Relaxed surfaces of SnCa5S6 (P-3m1)

Miller indices refer to the conventional cell with roughly a = 4.0 Å, c = 19.6 Å. A slab's termination, or an adsorbate's site, needn't be the most stable one. Unless it was free, the lattice is the bulk crystal's, which may come from another functional.

A (0001) slab (5 Ca, 6 S and 1 Sn atoms), relaxed in r2SCAN+rVV10 with the first 6 atoms held:
12
Lattice="4.024 0 0 -2.012 3.4849 0 0 0 33.1025" pbc="T T F"
Ca 0 2.323 12.401
S 2.012 1.162 14.035
Ca 0 0 15.669
S 0 2.323 17.304
Ca 2.012 1.162 18.938
S 0 0 20.572
S 0 2.323 7.481
Ca 2.012 1.162 9.105
S 0 0 10.819
Ca 0 2.323 22.155
S 2.012 1.162 23.828
Sn 0 0 25.621

A (0001) slab (5 Ca, 6 S and 1 Sn atoms), relaxed in r2SCAN+rVV10 with the first 6 atoms held:
12
Lattice="4.024 0 0 -2.012 3.4849 0 0 0 33.1025" pbc="T T F"
Ca 0 2.323 12.401
S 2.012 1.162 14.035
Ca 0 0 15.669
S 0 2.323 17.304
Ca 2.012 1.162 18.938
S 0 0 20.572
S 0 2.323 7.589
Ca 2.012 1.162 9.111
S 0 0 10.83
Ca 0 2.323 22.154
S 2.012 1.162 23.84
Sn 0 0 25.623
